Relaxed structures from a DFT study of these cases:
- a 2-atom Al cluster on bare β-Mo2N(001)
- a single Al adatom on bare β-Mo2N(001)
- a 3-atom Al cluster on bare β-Mo2N(001)
- a 4-atom Al cluster on bare β-Mo2N(001)
- a 5-atom Al cluster on bare β-Mo2N(001)
- a 6-atom Al cluster on bare β-Mo2N(001)

They can include metastable forms and reference structures, such as a clean host or a free molecule. Learned potentials proposed many of the starting structures, and made any amorphous part.

A slab (Al3Mo64N32), relaxed in RPBE with the first 48 atoms held:
99
Lattice="12.0144 0 0 0 12.0144 0 0 0 24.9" pbc="T T F"
Mo 3.004 0 2
Mo 9.011 0 2
Mo 0 3.004 2
Mo 6.007 3.004 2
Mo 3.004 6.007 2
Mo 9.011 6.007 2
Mo 0 9.011 2
Mo 6.007 9.011 2
N 4.505 1.502 2.11
N 10.513 1.502 2.11
N 1.502 4.505 2.11
N 7.509 4.505 2.11
N 4.505 7.509 2.11
N 10.513 7.509 2.11
N 1.502 10.513 2.11
N 7.509 10.513 2.11
Mo 0 0 2.221
Mo 6.007 0 2.221
Mo 3.004 3.004 2.221
Mo 9.011 3.004 2.221
Mo 0 6.007 2.221
Mo 6.007 6.007 2.221
Mo 3.004 9.011 2.221
Mo 9.011 9.011 2.221
Mo 1.502 1.502 3.975
Mo 7.509 1.502 3.975
Mo 4.505 4.505 3.975
Mo 10.513 4.505 3.975
Mo 1.502 7.509 3.975
Mo 7.509 7.509 3.975
Mo 4.505 10.513 3.975
Mo 10.513 10.513 3.975
N 3.004 0 4.085
N 9.011 0 4.085
N 0 3.004 4.085
N 6.007 3.004 4.085
N 3.004 6.007 4.085
N 9.011 6.007 4.085
N 0 9.011 4.085
N 6.007 9.011 4.085
Mo 4.505 1.502 4.196
Mo 10.513 1.502 4.196
Mo 1.502 4.505 4.196
Mo 7.509 4.505 4.196
Mo 4.505 7.509 4.196
Mo 10.513 7.509 4.196
Mo 1.502 10.513 4.196
Mo 7.509 10.513 4.196
Mo 3.007 9.007 6.041
N 1.499 1.51 6.121
N 7.51 1.489 6.13
N 4.502 4.507 6.116
N 10.526 4.505 6.13
N 1.503 7.508 6.117
N 7.507 7.512 6.116
N 4.506 10.511 6.117
N 10.505 10.516 6.121
Mo 12.01 0.005 6.243
Mo 9.03 2.985 6.239
Mo 6.03 5.985 6.192
Mo 3.007 0.015 6.341
Mo 3.009 3.03 6.255
Mo 6.002 2.989 6.342
Mo 0.03 6.009 6.27
Mo 2.951 5.962 6.34
Mo 9.026 6.012 6.342
Mo 8.985 9.005 6.255
Mo 11.999 9.007 6.34
Mo 6.053 9.063 6.34
Mo 6.005 11.984 6.271
Mo 9.023 0.007 6.355
Mo 12.008 2.992 6.355
Mo 7.533 4.482 8.044
Mo 1.497 1.46 8.123
Mo 4.507 1.522 8.064
Mo 10.512 1.502 8.063
Mo 7.513 1.553 8.134
Mo 10.461 4.502 8.134
Mo 4.53 7.484 8.076
Mo 10.493 7.507 8.063
N 2.983 9.031 8.075
Mo 1.497 10.518 8.08
Mo 10.555 10.518 8.123
Mo 1.538 4.533 8.151
Mo 4.453 4.511 8.173
Mo 1.405 7.427 8.188
Mo 7.504 7.561 8.173
Mo 7.481 10.476 8.151
Mo 4.587 10.61 8.188
N 6.1 5.914 8.311
N 2.992 2.946 8.431
N 9.069 9.022 8.431
N 11.993 0.022 8.487
N 6.052 0.098 8.468
N 9.035 2.98 8.505
N 11.917 5.963 8.468
Al 3.059 6.116 9.829
Al 5.898 8.956 9.828
Al 3.015 9 10.049

A slab (Al4Mo64N32), relaxed in PBEsol with the first 48 atoms held:
100
Lattice="12.0144 0 0 0 12.0144 0 0 0 24.9" pbc="T T F"
Mo 3.004 0 2
Mo 9.011 0 2
Mo 0 3.004 2
Mo 6.007 3.004 2
Mo 3.004 6.007 2
Mo 9.011 6.007 2
Mo 0 9.011 2
Mo 6.007 9.011 2
N 4.505 1.502 2.11
N 10.513 1.502 2.11
N 1.502 4.505 2.11
N 7.509 4.505 2.11
N 4.505 7.509 2.11
N 10.513 7.509 2.11
N 1.502 10.513 2.11
N 7.509 10.513 2.11
Mo 0 0 2.221
Mo 6.007 0 2.221
Mo 3.004 3.004 2.221
Mo 9.011 3.004 2.221
Mo 0 6.007 2.221
Mo 6.007 6.007 2.221
Mo 3.004 9.011 2.221
Mo 9.011 9.011 2.221
Mo 1.502 1.502 3.975
Mo 7.509 1.502 3.975
Mo 4.505 4.505 3.975
Mo 10.513 4.505 3.975
Mo 1.502 7.509 3.975
Mo 7.509 7.509 3.975
Mo 4.505 10.513 3.975
Mo 10.513 10.513 3.975
N 3.004 0 4.085
N 9.011 0 4.085
N 0 3.004 4.085
N 6.007 3.004 4.085
N 3.004 6.007 4.085
N 9.011 6.007 4.085
N 0 9.011 4.085
N 6.007 9.011 4.085
Mo 4.505 1.502 4.196
Mo 10.513 1.502 4.196
Mo 1.502 4.505 4.196
Mo 7.509 4.505 4.196
Mo 4.505 7.509 4.196
Mo 10.513 7.509 4.196
Mo 1.502 10.513 4.196
Mo 7.509 10.513 4.196
Mo 3.01 9.016 5.921
N 1.494 1.505 6.047
N 4.506 4.504 6.049
N 7.503 7.515 6.048
Mo 11.981 0.006 6.144
N 7.509 1.49 6.058
Mo 9.022 2.991 6.145
N 10.522 4.507 6.058
Mo 6.037 5.981 6.117
N 1.512 7.52 6.067
Mo 9.004 9.014 6.133
N 4.503 10.511 6.058
N 10.51 10.513 6.051
Mo 3.033 0.041 6.24
Mo 3.01 3.02 6.151
Mo 0.018 6.013 6.167
Mo 2.959 5.956 6.244
Mo 9.008 6.003 6.249
Mo 6 11.986 6.18
Mo 9.019 0.008 6.26
Mo 6.01 2.996 6.256
Mo 12.006 2.985 6.262
Mo 11.985 8.982 6.26
Mo 6.057 9.073 6.256
Mo 4.509 1.525 7.947
Mo 10.509 1.521 7.943
Mo 7.541 4.482 7.932
N 3.012 9.038 7.923
Mo 1.521 1.474 8.008
Mo 7.526 1.536 8.023
Mo 1.547 4.5 8.013
Mo 10.46 4.479 8.021
Mo 4.503 7.493 7.961
Mo 10.52 7.559 8.01
Mo 1.501 10.509 7.963
Mo 7.486 10.475 8.026
Mo 4.469 4.521 8.057
Mo 1.362 7.354 8.096
Mo 7.472 7.522 8.054
Mo 10.586 10.514 8.063
Mo 4.602 10.646 8.082
N 6.092 5.905 8.202
N 9.011 9.027 8.212
N 6.059 0.111 8.329
N 11.993 0.083 8.279
N 3.016 2.951 8.279
N 9.015 2.982 8.348
N 11.916 5.892 8.286
Al 3.046 6.086 9.639
Al 0.094 9.029 9.649
Al 5.898 8.969 9.627
Al 3.002 9.028 9.851

A slab (Al4Mo64N32), relaxed in PBEsol with the first 48 atoms held:
100
Lattice="12.0144 0 0 0 12.0144 0 0 0 24.9" pbc="T T F"
Mo 3.004 0 2
Mo 9.011 0 2
Mo 0 3.004 2
Mo 6.007 3.004 2
Mo 3.004 6.007 2
Mo 9.011 6.007 2
Mo 0 9.011 2
Mo 6.007 9.011 2
N 4.505 1.502 2.11
N 10.513 1.502 2.11
N 1.502 4.505 2.11
N 7.509 4.505 2.11
N 4.505 7.509 2.11
N 10.513 7.509 2.11
N 1.502 10.513 2.11
N 7.509 10.513 2.11
Mo 0 0 2.221
Mo 6.007 0 2.221
Mo 3.004 3.004 2.221
Mo 9.011 3.004 2.221
Mo 0 6.007 2.221
Mo 6.007 6.007 2.221
Mo 3.004 9.011 2.221
Mo 9.011 9.011 2.221
Mo 1.502 1.502 3.975
Mo 7.509 1.502 3.975
Mo 4.505 4.505 3.975
Mo 10.513 4.505 3.975
Mo 1.502 7.509 3.975
Mo 7.509 7.509 3.975
Mo 4.505 10.513 3.975
Mo 10.513 10.513 3.975
N 3.004 0 4.085
N 9.011 0 4.085
N 0 3.004 4.085
N 6.007 3.004 4.085
N 3.004 6.007 4.085
N 9.011 6.007 4.085
N 0 9.011 4.085
N 6.007 9.011 4.085
Mo 4.505 1.502 4.196
Mo 10.513 1.502 4.196
Mo 1.502 4.505 4.196
Mo 7.509 4.505 4.196
Mo 4.505 7.509 4.196
Mo 10.513 7.509 4.196
Mo 1.502 10.513 4.196
Mo 7.509 10.513 4.196
N 7.513 1.506 6.025
Mo 9.014 3.007 5.985
Mo 6.017 0.01 6.142
N 1.502 1.503 6.052
N 4.502 4.507 6.063
N 10.516 4.508 6.056
Mo 5.98 6.012 6.144
N 1.498 7.505 6.062
N 7.51 7.509 6.052
N 4.509 10.517 6.06
N 10.514 10.509 6.063
Mo 0.005 11.987 6.144
Mo 3.016 3.017 6.167
Mo 11.993 5.986 6.188
Mo 3.007 9.014 6.154
Mo 9.025 9.023 6.167
Mo 0.033 3.038 6.26
Mo 5.99 2.987 6.252
Mo 2.995 6.011 6.269
Mo 9.044 6.04 6.259
Mo 0.004 9.002 6.269
Mo 6.004 8.999 6.264
Mo 2.992 12.011 6.264
Mo 8.993 11.996 6.252
Mo 4.504 7.53 7.94
Mo 1.523 10.511 7.94
Mo 1.493 1.509 8.02
Mo 4.524 1.541 8.005
Mo 10.512 1.475 7.973
N 9.027 3.019 7.97
Mo 1.504 4.509 7.955
Mo 7.482 4.504 7.973
Mo 1.507 7.515 8.03
Mo 7.517 7.5 8.02
Mo 10.516 7.511 7.954
Mo 4.468 10.476 8.027
Mo 7.549 10.532 8.004
Mo 7.418 1.41 8.06
Mo 4.565 4.467 8.074
Mo 10.583 4.576 8.072
Mo 10.475 10.573 8.074
N 5.931 11.938 8.242
N 2.957 3.026 8.292
N 5.981 6.081 8.271
N 2.987 8.994 8.34
N 9.033 8.964 8.292
N 0.074 11.988 8.271
N 0.039 6.046 8.372
Al 9.03 0.092 9.768
Al 6.099 3.023 9.768
Al 9.04 3.031 9.926
Al 7.355 1.348 11.266

A slab (Al4Mo64N32, net moment 0.4 μB), relaxed in r2SCAN+rVV10 with the first 48 atoms held:
100
Lattice="12.0144 0 0 0 12.0144 0 0 0 24.9" pbc="T T F"
Mo 3.004 0 2
Mo 9.011 0 2
Mo 0 3.004 2
Mo 6.007 3.004 2
Mo 3.004 6.007 2
Mo 9.011 6.007 2
Mo 0 9.011 2
Mo 6.007 9.011 2
N 4.505 1.502 2.11
N 10.513 1.502 2.11
N 1.502 4.505 2.11
N 7.509 4.505 2.11
N 4.505 7.509 2.11
N 10.513 7.509 2.11
N 1.502 10.513 2.11
N 7.509 10.513 2.11
Mo 0 0 2.221
Mo 6.007 0 2.221
Mo 3.004 3.004 2.221
Mo 9.011 3.004 2.221
Mo 0 6.007 2.221
Mo 6.007 6.007 2.221
Mo 3.004 9.011 2.221
Mo 9.011 9.011 2.221
Mo 1.502 1.502 3.975
Mo 7.509 1.502 3.975
Mo 4.505 4.505 3.975
Mo 10.513 4.505 3.975
Mo 1.502 7.509 3.975
Mo 7.509 7.509 3.975
Mo 4.505 10.513 3.975
Mo 10.513 10.513 3.975
N 3.004 0 4.085
N 9.011 0 4.085
N 0 3.004 4.085
N 6.007 3.004 4.085
N 3.004 6.007 4.085
N 9.011 6.007 4.085
N 0 9.011 4.085
N 6.007 9.011 4.085
Mo 4.505 1.502 4.196
Mo 10.513 1.502 4.196
Mo 1.502 4.505 4.196
Mo 7.509 4.505 4.196
Mo 4.505 7.509 4.196
Mo 10.513 7.509 4.196
Mo 1.502 10.513 4.196
Mo 7.509 10.513 4.196
Mo 3.009 9.015 5.902
N 1.491 1.503 6.061
N 7.504 1.486 6.075
N 4.508 4.502 6.062
N 10.525 4.508 6.075
Mo 6.041 5.979 6.118
N 1.517 7.524 6.089
N 7.501 7.512 6.06
Mo 9.002 9.01 6.136
N 4.494 10.503 6.08
N 10.504 10.512 6.066
Mo 11.975 0.006 6.159
Mo 3.012 3.022 6.168
Mo 9.022 2.991 6.164
Mo 0.021 6.016 6.188
Mo 5.998 11.983 6.201
Mo 9.018 0.009 6.295
Mo 3.043 0.051 6.27
Mo 6.009 2.994 6.287
Mo 12.005 2.983 6.294
Mo 2.943 5.939 6.276
Mo 9.009 6.002 6.279
Mo 11.973 8.973 6.294
Mo 6.07 9.09 6.29
Mo 7.541 4.483 7.948
N 3.013 9.034 7.923
Mo 1.528 1.467 8.034
Mo 4.509 1.526 7.971
Mo 10.509 1.524 7.962
Mo 1.553 4.506 8.046
Mo 4.501 7.493 7.983
Mo 10.525 7.573 8.042
Mo 1.504 10.503 7.983
Mo 7.531 1.542 8.053
Mo 4.451 4.526 8.09
Mo 10.451 4.478 8.05
Mo 1.352 7.344 8.133
Mo 7.461 7.529 8.083
Mo 7.485 10.467 8.056
Mo 10.609 10.516 8.096
Mo 4.615 10.657 8.117
N 6.094 5.897 8.213
N 9.013 9.031 8.226
N 11.995 0.093 8.316
N 3.013 2.948 8.317
N 11.901 5.877 8.324
N 6.072 0.127 8.372
N 9.015 2.981 8.401
Al 3.054 6.102 9.691
Al 0.113 9.034 9.703
Al 5.881 8.959 9.676
Al 3.006 9.026 9.845

A slab (Al4Mo64N32), relaxed in RPBE with the first 48 atoms held:
100
Lattice="12.0144 0 0 0 12.0144 0 0 0 24.9" pbc="T T F"
Mo 3.004 0 2
Mo 9.011 0 2
Mo 0 3.004 2
Mo 6.007 3.004 2
Mo 3.004 6.007 2
Mo 9.011 6.007 2
Mo 0 9.011 2
Mo 6.007 9.011 2
N 4.505 1.502 2.11
N 10.513 1.502 2.11
N 1.502 4.505 2.11
N 7.509 4.505 2.11
N 4.505 7.509 2.11
N 10.513 7.509 2.11
N 1.502 10.513 2.11
N 7.509 10.513 2.11
Mo 0 0 2.221
Mo 6.007 0 2.221
Mo 3.004 3.004 2.221
Mo 9.011 3.004 2.221
Mo 0 6.007 2.221
Mo 6.007 6.007 2.221
Mo 3.004 9.011 2.221
Mo 9.011 9.011 2.221
Mo 1.502 1.502 3.975
Mo 7.509 1.502 3.975
Mo 4.505 4.505 3.975
Mo 10.513 4.505 3.975
Mo 1.502 7.509 3.975
Mo 7.509 7.509 3.975
Mo 4.505 10.513 3.975
Mo 10.513 10.513 3.975
N 3.004 0 4.085
N 9.011 0 4.085
N 0 3.004 4.085
N 6.007 3.004 4.085
N 3.004 6.007 4.085
N 9.011 6.007 4.085
N 0 9.011 4.085
N 6.007 9.011 4.085
Mo 4.505 1.502 4.196
Mo 10.513 1.502 4.196
Mo 1.502 4.505 4.196
Mo 7.509 4.505 4.196
Mo 4.505 7.509 4.196
Mo 10.513 7.509 4.196
Mo 1.502 10.513 4.196
Mo 7.509 10.513 4.196
Mo 3.011 9.013 6.02
N 1.495 1.505 6.11
N 7.506 1.488 6.125
N 4.508 4.503 6.111
N 10.521 4.508 6.125
N 1.507 7.515 6.122
N 7.505 7.515 6.11
N 4.504 10.512 6.113
N 10.508 10.512 6.116
Mo 11.983 -0.001 6.234
Mo 3.011 3.023 6.242
Mo 9.02 2.992 6.229
Mo 6.031 5.989 6.208
Mo 9.003 9.012 6.233
Mo 3.031 0.041 6.319
Mo 9.014 0.003 6.346
Mo 6.006 2.991 6.341
Mo 12.008 2.99 6.343
Mo 0.021 6.015 6.264
Mo 2.962 5.955 6.32
Mo 9.011 6.006 6.333
Mo 11.982 8.983 6.342
Mo 6.055 9.067 6.336
Mo 6.001 11.983 6.269
Mo 7.542 4.483 8.044
Mo 1.521 1.476 8.107
Mo 4.509 1.52 8.063
Mo 7.531 1.536 8.127
Mo 10.507 1.52 8.055
Mo 1.547 4.511 8.14
Mo 10.459 4.479 8.125
Mo 4.508 7.484 8.091
Mo 10.533 7.561 8.14
N 3.006 9.033 8.06
Mo 1.491 10.51 8.084
Mo 4.455 4.528 8.167
Mo 1.383 7.373 8.202
Mo 7.467 7.532 8.164
Mo 7.481 10.476 8.152
Mo 10.592 10.507 8.175
Mo 4.604 10.628 8.187
N 6.093 5.904 8.34
N 11.993 0.088 8.429
N 3.013 2.947 8.425
N 11.918 5.893 8.43
N 9.012 9.027 8.354
N 6.058 0.112 8.473
N 9.016 2.982 8.51
Al 3.049 6.092 9.844
Al 5.891 8.962 9.835
Al 0.102 9.031 9.859
Al 3.006 9.044 10.029

A slab (Al4Mo64N32, net moment 0.4 μB), relaxed in r2SCAN+rVV10 with the first 48 atoms held:
100
Lattice="12.0144 0 0 0 12.0144 0 0 0 24.9" pbc="T T F"
Mo 3.004 0 2
Mo 9.011 0 2
Mo 0 3.004 2
Mo 6.007 3.004 2
Mo 3.004 6.007 2
Mo 9.011 6.007 2
Mo 0 9.011 2
Mo 6.007 9.011 2
N 4.505 1.502 2.11
N 10.513 1.502 2.11
N 1.502 4.505 2.11
N 7.509 4.505 2.11
N 4.505 7.509 2.11
N 10.513 7.509 2.11
N 1.502 10.513 2.11
N 7.509 10.513 2.11
Mo 0 0 2.221
Mo 6.007 0 2.221
Mo 3.004 3.004 2.221
Mo 9.011 3.004 2.221
Mo 0 6.007 2.221
Mo 6.007 6.007 2.221
Mo 3.004 9.011 2.221
Mo 9.011 9.011 2.221
Mo 1.502 1.502 3.975
Mo 7.509 1.502 3.975
Mo 4.505 4.505 3.975
Mo 10.513 4.505 3.975
Mo 1.502 7.509 3.975
Mo 7.509 7.509 3.975
Mo 4.505 10.513 3.975
Mo 10.513 10.513 3.975
N 3.004 0 4.085
N 9.011 0 4.085
N 0 3.004 4.085
N 6.007 3.004 4.085
N 3.004 6.007 4.085
N 9.011 6.007 4.085
N 0 9.011 4.085
N 6.007 9.011 4.085
Mo 4.505 1.502 4.196
Mo 10.513 1.502 4.196
Mo 1.502 4.505 4.196
Mo 7.509 4.505 4.196
Mo 4.505 7.509 4.196
Mo 10.513 7.509 4.196
Mo 1.502 10.513 4.196
Mo 7.509 10.513 4.196
N 7.519 1.511 6.046
Mo 9.014 3.007 5.957
N 1.5 1.501 6.063
N 4.497 4.506 6.078
N 10.509 4.502 6.077
N 1.494 7.501 6.078
N 7.508 7.507 6.063
N 4.511 10.518 6.076
N 10.513 10.505 6.078
Mo 6.019 0.012 6.161
Mo 3.017 3.018 6.187
Mo 5.977 6.011 6.151
Mo 11.99 5.983 6.21
Mo 3.007 9.014 6.175
Mo 9.025 9.024 6.187
Mo 0.004 11.985 6.151
Mo 0.039 3.045 6.29
Mo 5.984 2.981 6.285
Mo 2.993 6.012 6.303
Mo 9.052 6.046 6.29
Mo 0.005 9 6.303
Mo 6 8.994 6.295
Mo 2.987 12.008 6.295
Mo 8.988 11.991 6.285
Mo 1.493 1.512 8.046
Mo 4.528 1.543 8.034
Mo 10.508 1.476 7.993
N 9.02 3.013 7.954
Mo 1.504 4.509 7.979
Mo 7.483 4.5 7.993
Mo 4.505 7.53 7.961
Mo 7.519 7.5 8.045
Mo 10.516 7.512 7.979
Mo 1.522 10.512 7.961
Mo 7.55 10.535 8.034
Mo 7.398 1.391 8.097
Mo 4.581 4.451 8.108
Mo 10.595 4.588 8.11
Mo 1.508 7.516 8.063
Mo 4.457 10.464 8.058
Mo 10.458 10.588 8.108
N 2.955 3.027 8.332
N 5.978 6.087 8.293
N 9.034 8.962 8.332
N 5.912 11.92 8.28
N 0.079 11.985 8.293
N 0.049 6.056 8.427
N 2.979 8.986 8.391
Al 9.036 0.118 9.826
Al 6.126 3.028 9.826
Al 9.053 3.046 9.908
Al 7.4 1.393 11.317

A slab (Al4Mo64N32), relaxed in RPBE with the first 48 atoms held:
100
Lattice="12.0144 0 0 0 12.0144 0 0 0 24.9" pbc="T T F"
Mo 3.004 0 2
Mo 9.011 0 2
Mo 0 3.004 2
Mo 6.007 3.004 2
Mo 3.004 6.007 2
Mo 9.011 6.007 2
Mo 0 9.011 2
Mo 6.007 9.011 2
N 4.505 1.502 2.11
N 10.513 1.502 2.11
N 1.502 4.505 2.11
N 7.509 4.505 2.11
N 4.505 7.509 2.11
N 10.513 7.509 2.11
N 1.502 10.513 2.11
N 7.509 10.513 2.11
Mo 0 0 2.221
Mo 6.007 0 2.221
Mo 3.004 3.004 2.221
Mo 9.011 3.004 2.221
Mo 0 6.007 2.221
Mo 6.007 6.007 2.221
Mo 3.004 9.011 2.221
Mo 9.011 9.011 2.221
Mo 1.502 1.502 3.975
Mo 7.509 1.502 3.975
Mo 4.505 4.505 3.975
Mo 10.513 4.505 3.975
Mo 1.502 7.509 3.975
Mo 7.509 7.509 3.975
Mo 4.505 10.513 3.975
Mo 10.513 10.513 3.975
N 3.004 0 4.085
N 9.011 0 4.085
N 0 3.004 4.085
N 6.007 3.004 4.085
N 3.004 6.007 4.085
N 9.011 6.007 4.085
N 0 9.011 4.085
N 6.007 9.011 4.085
Mo 4.505 1.502 4.196
Mo 10.513 1.502 4.196
Mo 1.502 4.505 4.196
Mo 7.509 4.505 4.196
Mo 4.505 7.509 4.196
Mo 10.513 7.509 4.196
Mo 1.502 10.513 4.196
Mo 7.509 10.513 4.196
N 1.504 1.504 6.117
N 7.511 1.504 6.083
Mo 9.014 3.007 6.078
N 4.503 4.506 6.135
N 10.515 4.507 6.115
N 1.496 7.503 6.129
N 7.511 7.511 6.116
N 4.51 10.517 6.128
N 10.514 10.51 6.135
Mo 6.02 0.013 6.24
Mo 5.98 6.007 6.238
Mo 3.005 9.012 6.242
Mo 0 11.988 6.238
Mo 0.032 3.033 6.341
Mo 3.02 3.019 6.263
Mo 5.992 2.989 6.34
Mo 9.04 6.039 6.341
Mo 11.992 5.985 6.273
Mo 6.002 8.999 6.346
Mo 9.026 9.027 6.263
Mo 2.991 12.01 6.346
Mo 8.996 11.999 6.34
Mo 2.992 6.01 6.357
Mo 0.003 8.999 6.357
Mo 1.495 1.508 8.122
Mo 4.526 1.541 8.128
Mo 10.512 1.469 8.101
N 9.023 3.015 8.092
Mo 1.502 4.508 8.072
Mo 7.477 4.505 8.101
Mo 1.51 7.517 8.138
Mo 4.502 7.529 8.059
Mo 7.516 7.502 8.122
Mo 10.516 7.509 8.072
Mo 1.522 10.509 8.059
Mo 4.465 10.472 8.131
Mo 7.549 10.534 8.128
Mo 7.422 1.415 8.175
Mo 4.573 4.458 8.192
Mo 10.583 4.576 8.176
Mo 10.465 10.58 8.192
N 2.953 3.024 8.442
N 5.98 6.087 8.422
N 9.031 8.96 8.442
N 5.927 11.934 8.389
N 0.08 11.987 8.423
N 0.041 6.049 8.521
N 2.986 8.993 8.499
Al 9.021 0.106 9.973
Al 6.113 3.014 9.973
Al 9.065 3.058 10.086
Al 7.422 1.415 11.559

A slab (Al5Mo64N32), relaxed in PBEsol with the first 48 atoms held:
101
Lattice="12.0144 0 0 0 12.0144 0 0 0 24.9" pbc="T T F"
Mo 3.004 0 2
Mo 9.011 0 2
Mo 0 3.004 2
Mo 6.007 3.004 2
Mo 3.004 6.007 2
Mo 9.011 6.007 2
Mo 0 9.011 2
Mo 6.007 9.011 2
N 4.505 1.502 2.11
N 10.513 1.502 2.11
N 1.502 4.505 2.11
N 7.509 4.505 2.11
N 4.505 7.509 2.11
N 10.513 7.509 2.11
N 1.502 10.513 2.11
N 7.509 10.513 2.11
Mo 0 0 2.221
Mo 6.007 0 2.221
Mo 3.004 3.004 2.221
Mo 9.011 3.004 2.221
Mo 0 6.007 2.221
Mo 6.007 6.007 2.221
Mo 3.004 9.011 2.221
Mo 9.011 9.011 2.221
Mo 1.502 1.502 3.975
Mo 7.509 1.502 3.975
Mo 4.505 4.505 3.975
Mo 10.513 4.505 3.975
Mo 1.502 7.509 3.975
Mo 7.509 7.509 3.975
Mo 4.505 10.513 3.975
Mo 10.513 10.513 3.975
N 3.004 0 4.085
N 9.011 0 4.085
N 0 3.004 4.085
N 6.007 3.004 4.085
N 3.004 6.007 4.085
N 9.011 6.007 4.085
N 0 9.011 4.085
N 6.007 9.011 4.085
Mo 4.505 1.502 4.196
Mo 10.513 1.502 4.196
Mo 1.502 4.505 4.196
Mo 7.509 4.505 4.196
Mo 4.505 7.509 4.196
Mo 10.513 7.509 4.196
Mo 1.502 10.513 4.196
Mo 7.509 10.513 4.196
Mo 6.007 6.007 5.883
N 7.509 1.504 6.045
N 10.511 4.506 6.045
N 1.503 7.509 6.045
N 4.505 10.511 6.045
Mo 0 0 6.138
Mo 6.007 0 6.133
N 1.509 1.51 6.054
Mo 9.038 2.976 6.122
N 4.517 4.518 6.074
Mo 0 6.007 6.133
N 7.497 7.497 6.073
Mo 2.976 9.038 6.122
N 10.505 10.505 6.054
Mo 5.957 2.95 6.244
Mo 3.02 3.02 6.175
Mo 2.949 5.957 6.244
Mo 9.064 6.057 6.245
Mo 8.994 8.994 6.174
Mo 6.057 9.065 6.244
Mo 9.014 0.002 6.25
Mo 12.012 3 6.25
Mo 0.002 9.014 6.25
Mo 3 12.012 6.25
Mo 10.543 1.471 7.931
N 6.007 6.007 7.889
Mo 1.471 10.543 7.931
Mo 1.463 1.463 8.015
Mo 4.551 1.507 8.017
Mo 7.499 1.545 8.049
Mo 7.508 4.505 7.961
Mo 10.47 4.515 8.049
Mo 1.506 4.551 8.017
Mo 1.545 7.499 8.049
Mo 4.505 7.509 7.961
Mo 10.508 7.463 8.016
Mo 4.514 10.47 8.049
Mo 7.463 10.508 8.016
Mo 10.551 10.552 8.015
Mo 4.353 4.354 8.105
Mo 7.66 7.661 8.105
N 6.007 0 8.219
N 9.108 2.906 8.219
N 0 6.007 8.219
N 2.905 9.109 8.219
N 2.89 2.89 8.295
N 9.124 9.124 8.295
N 0 0 8.359
Al 6.053 3.086 9.636
Al 8.929 5.961 9.634
Al 3.086 6.053 9.635
Al 5.961 8.929 9.634
Al 6.007 6.007 9.816

A slab (Al5Mo64N32), relaxed in PBEsol with the first 48 atoms held:
101
Lattice="12.0144 0 0 0 12.0144 0 0 0 24.9" pbc="T T F"
Mo 3.004 0 2
Mo 9.011 0 2
Mo 0 3.004 2
Mo 6.007 3.004 2
Mo 3.004 6.007 2
Mo 9.011 6.007 2
Mo 0 9.011 2
Mo 6.007 9.011 2
N 4.505 1.502 2.11
N 10.513 1.502 2.11
N 1.502 4.505 2.11
N 7.509 4.505 2.11
N 4.505 7.509 2.11
N 10.513 7.509 2.11
N 1.502 10.513 2.11
N 7.509 10.513 2.11
Mo 0 0 2.221
Mo 6.007 0 2.221
Mo 3.004 3.004 2.221
Mo 9.011 3.004 2.221
Mo 0 6.007 2.221
Mo 6.007 6.007 2.221
Mo 3.004 9.011 2.221
Mo 9.011 9.011 2.221
Mo 1.502 1.502 3.975
Mo 7.509 1.502 3.975
Mo 4.505 4.505 3.975
Mo 10.513 4.505 3.975
Mo 1.502 7.509 3.975
Mo 7.509 7.509 3.975
Mo 4.505 10.513 3.975
Mo 10.513 10.513 3.975
N 3.004 0 4.085
N 9.011 0 4.085
N 0 3.004 4.085
N 6.007 3.004 4.085
N 3.004 6.007 4.085
N 9.011 6.007 4.085
N 0 9.011 4.085
N 6.007 9.011 4.085
Mo 4.505 1.502 4.196
Mo 10.513 1.502 4.196
Mo 1.502 4.505 4.196
Mo 7.509 4.505 4.196
Mo 4.505 7.509 4.196
Mo 10.513 7.509 4.196
Mo 1.502 10.513 4.196
Mo 7.509 10.513 4.196
Mo 6.017 5.997 5.973
Mo 2.994 9.021 5.973
N 1.501 1.513 6.06
N 7.51 1.49 6.06
N 4.504 4.507 6.058
N 10.524 4.504 6.06
N 1.504 7.508 6.058
N 7.507 7.51 6.058
N 4.507 10.511 6.058
N 10.501 10.514 6.06
Mo 12.003 0.012 6.153
Mo 3.009 3.03 6.177
Mo 9.023 2.992 6.153
Mo 0.027 6.012 6.177
Mo 8.984 9.006 6.177
Mo 6.002 11.988 6.177
Mo 3.015 0.015 6.257
Mo 9.046 0.035 6.273
Mo 5.996 2.989 6.257
Mo 11.98 2.969 6.273
Mo 2.946 5.95 6.257
Mo 9.025 6.018 6.257
Mo 12 9 6.257
Mo 6.065 9.069 6.256
Mo 4.506 1.502 7.938
Mo 4.505 7.509 7.93
Mo 10.513 7.509 7.938
Mo 1.505 1.45 8.024
Mo 10.513 1.502 7.965
Mo 7.507 1.553 8.024
Mo 1.537 4.541 8.033
Mo 7.506 4.509 7.978
Mo 10.461 4.508 8.024
N 6.031 5.984 7.968
N 2.98 9.034 7.968
Mo 1.505 10.509 7.978
Mo 7.474 10.477 8.033
Mo 10.565 10.51 8.024
Mo 4.409 4.421 8.07
Mo 1.418 7.412 8.07
Mo 7.593 7.606 8.07
Mo 4.602 10.597 8.07
N 11.995 0.019 8.328
N 6.048 0.086 8.33
N 2.963 2.917 8.33
N 9.03 2.984 8.328
N 11.928 5.966 8.33
N 9.097 9.052 8.33
Al 3.083 6.087 9.743
Al 5.928 8.932 9.742
Al 6.073 5.943 9.928
Al 2.938 9.076 9.928
Al 4.505 7.509 11.422
